Relaxed structures: P63/mmc MoSe2(0001) on R-3m KNdTe2(0001)

7 cells of MoSe2(0001) on 4 of KNdTe2(0001), with [41-50] along [1-210]; the film is strained by +5.0% and +5.0% in the plane and −2.6% along its normal. The learned potential PET-MAD placed the film on the substrate, for up to three pairs of terminations. DFT then relaxed up to 6 Å on each side of the interface, with the rest of the substrate held and the rest of the film rigid, and the same atoms of each slab alone.

The interface (12 K, 28 Mo, 12 Nd, 56 Se and 24 Te atoms), relaxed in r2SCAN+rVV10:
132
Lattice="-9.1912 0 0 4.5956 -7.9598 0 0 0 64" pbc="T T F"
K -2.321 -3.996 7.411
K -4.619 -0.016 7.411
Te 0.023 -5.295 9.338
Te -2.275 -1.315 9.338
Te -4.619 -5.323 9.362
Te -6.917 -1.343 9.362
Nd -2.317 -6.646 11.175
Nd 2.315 -6.628 11.17
Nd -4.615 -2.666 11.175
Nd 0.017 -2.648 11.17
Te -2.298 -3.98 12.985
Te 2.298 -3.98 12.985
Te -4.596 0 12.985
Te 0 0 12.985
K -4.596 -5.307 15.271
K 0 -5.307 15.271
K -6.893 -1.327 15.271
K -2.298 -1.327 15.271
Te -2.298 -6.633 17.557
Te 2.298 -6.633 17.557
Te -4.596 -2.653 17.557
Te 0 -2.653 17.557
Nd -2.298 -3.98 19.329
Nd 2.298 -3.98 19.329
Nd -4.596 0 19.329
Nd 0 0 19.329
Te -4.596 -5.307 21.101
Te 0 -5.307 21.101
Te -6.893 -1.327 21.101
Te -2.298 -1.327 21.101
K -2.298 -6.633 23.387
K 2.298 -6.633 23.387
K -4.596 -2.653 23.387
K 0 -2.653 23.387
Te -2.298 -3.98 25.672
Te 2.298 -3.98 25.672
Te -4.596 0 25.672
Te 0 0 25.672
Nd -4.624 -5.313 27.475
Nd 0.013 -5.297 27.475
Nd -6.899 -1.332 27.466
Nd -2.284 -1.318 27.483
Te -2.335 -6.631 29.214
Te 2.296 -6.629 29.238
Te -4.606 -2.669 29.24
Te 0.035 -2.635 29.212
K -0.098 -7.957 31.306
K -2.183 -3.967 31.316
Se -4.419 -7.031 34.134
Se -1.135 -5.895 34.14
Se 2.149 -4.761 34.132
Se -0.474 -2.48 34.137
Se -6.39 -1.348 34.139
Se -3.784 -3.613 34.161
Se -3.085 -0.211 34.162
Mo -2.455 -7.412 35.736
Mo 0.842 -6.266 35.74
Mo -5.082 -5.145 35.743
Mo -1.792 -3.993 35.738
Mo 1.493 -2.87 35.734
Mo -4.422 -1.717 35.749
Mo -1.12 -0.589 35.743
Se -4.414 -7.032 37.347
Se -1.137 -5.892 37.334
Se 2.146 -4.757 37.345
Se -3.764 -3.62 37.343
Se -0.474 -2.487 37.341
Se -6.394 -1.345 37.342
Se -3.098 -0.203 37.345
Se -2.446 -7.414 40.532
Se 0.837 -6.276 40.532
Se -5.072 -5.139 40.532
Se -1.789 -4.002 40.532
Se 1.493 -2.865 40.532
Se -4.415 -1.728 40.532
Se -1.133 -0.591 40.532
Mo -4.415 -7.034 42.142
Mo -1.132 -5.897 42.142
Mo 2.151 -4.76 42.142
Mo -3.758 -3.623 42.142
Mo -0.476 -2.486 42.142
Mo -6.384 -1.349 42.142
Mo -3.102 -0.211 42.142
Se -2.445 -7.415 43.752
Se 0.838 -6.278 43.752
Se -5.071 -5.141 43.752
Se -1.788 -4.004 43.752
Se 1.494 -2.866 43.752
Se -4.414 -1.729 43.752
Se -1.132 -0.592 43.752
Se -4.413 -7.033 46.925
Se -1.131 -5.896 46.925
Se 2.152 -4.759 46.925
Se -3.757 -3.622 46.925
Se -0.474 -2.484 46.925
Se -6.383 -1.347 46.925
Se -3.1 -0.21 46.925
Mo -2.444 -7.412 48.534
Mo 0.838 -6.275 48.534
Mo -5.07 -5.138 48.534
Mo -1.788 -4.001 48.534
Mo 1.495 -2.864 48.534
Mo -4.414 -1.727 48.534
Mo -1.131 -0.589 48.534
Se -4.412 -7.032 50.142
Se -1.13 -5.895 50.142
Se 2.153 -4.758 50.142
Se -3.756 -3.621 50.142
Se -0.473 -2.484 50.142
Se -6.382 -1.347 50.142
Se -3.099 -0.21 50.142
Se -2.452 -7.413 53.353
Se 0.83 -6.276 53.353
Se -5.079 -5.139 53.353
Se -1.796 -4.002 53.353
Se 1.487 -2.865 53.353
Se -4.422 -1.728 53.353
Se -1.139 -0.591 53.353
Mo -4.422 -7.032 54.953
Mo -1.139 -5.895 54.953
Mo 2.143 -4.758 54.953
Mo -3.765 -3.621 54.953
Mo -0.482 -2.484 54.953
Mo -6.391 -1.347 54.953
Mo -3.109 -0.21 54.953
Se -2.451 -7.411 56.559
Se 0.832 -6.274 56.559
Se -5.077 -5.137 56.559
Se -1.794 -4 56.559
Se 1.488 -2.863 56.559
Se -4.42 -1.726 56.559
Se -1.138 -0.589 56.559

The strained slab of P63/mmc MoSe2(0001) alone (28 Mo and 56 Se atoms), relaxed in r2SCAN+rVV10:
84
Lattice="-9.1912 0 0 4.5956 -7.9598 0 0 0 35.84" pbc="T T F"
Se -4.419 -7.033 6.702
Se -1.137 -5.896 6.702
Se 2.146 -4.758 6.702
Se -3.763 -3.621 6.702
Se -0.48 -2.484 6.702
Se -6.389 -1.347 6.702
Se -3.106 -0.21 6.702
Mo -2.451 -7.411 8.306
Mo 0.832 -6.274 8.306
Mo -5.077 -5.137 8.306
Mo -1.794 -4 8.306
Mo 1.488 -2.863 8.306
Mo -4.42 -1.726 8.306
Mo -1.137 -0.589 8.306
Se -4.419 -7.033 9.912
Se -1.136 -5.896 9.912
Se 2.146 -4.759 9.912
Se -3.763 -3.622 9.912
Se -0.48 -2.485 9.912
Se -6.389 -1.347 9.912
Se -3.106 -0.21 9.912
Se -2.444 -7.422 13.112
Se 0.839 -6.285 13.112
Se -5.07 -5.148 13.112
Se -1.787 -4.011 13.112
Se 1.495 -2.873 13.112
Se -4.413 -1.736 13.112
Se -1.131 -0.599 13.112
Mo -4.412 -7.043 14.722
Mo -1.13 -5.905 14.722
Mo 2.153 -4.768 14.722
Mo -3.756 -3.631 14.722
Mo -0.473 -2.494 14.722
Mo -6.382 -1.357 14.722
Mo -3.099 -0.22 14.722
Se -2.443 -7.423 16.332
Se 0.84 -6.286 16.332
Se -5.069 -5.149 16.332
Se -1.786 -4.012 16.332
Se 1.496 -2.875 16.332
Se -4.412 -1.738 16.332
Se -1.13 -0.601 16.332
Se -4.411 -7.041 19.505
Se -1.129 -5.904 19.505
Se 2.154 -4.767 19.505
Se -3.755 -3.63 19.505
Se -0.472 -2.493 19.505
Se -6.381 -1.356 19.505
Se -3.098 -0.219 19.505
Mo -2.442 -7.421 21.114
Mo 0.841 -6.283 21.114
Mo -5.068 -5.146 21.114
Mo -1.786 -4.009 21.114
Mo 1.497 -2.872 21.114
Mo -4.412 -1.735 21.114
Mo -1.129 -0.598 21.114
Se -4.41 -7.041 22.722
Se -1.127 -5.904 22.722
Se 2.155 -4.767 22.722
Se -3.754 -3.63 22.722
Se -0.471 -2.492 22.722
Se -6.38 -1.355 22.722
Se -3.097 -0.218 22.722
Se -2.45 -7.422 25.933
Se 0.832 -6.285 25.933
Se -5.076 -5.148 25.933
Se -1.794 -4.01 25.933
Se 1.489 -2.873 25.933
Se -4.42 -1.736 25.933
Se -1.137 -0.599 25.933
Mo -4.419 -7.041 27.533
Mo -1.137 -5.904 27.533
Mo 2.146 -4.767 27.533
Mo -3.763 -3.63 27.533
Mo -0.48 -2.492 27.533
Mo -6.389 -1.355 27.533
Mo -3.106 -0.218 27.533
Se -2.448 -7.42 29.139
Se 0.834 -6.283 29.139
Se -5.075 -5.146 29.139
Se -1.792 -4.008 29.139
Se 1.491 -2.871 29.139
Se -4.418 -1.734 29.139
Se -1.135 -0.597 29.139
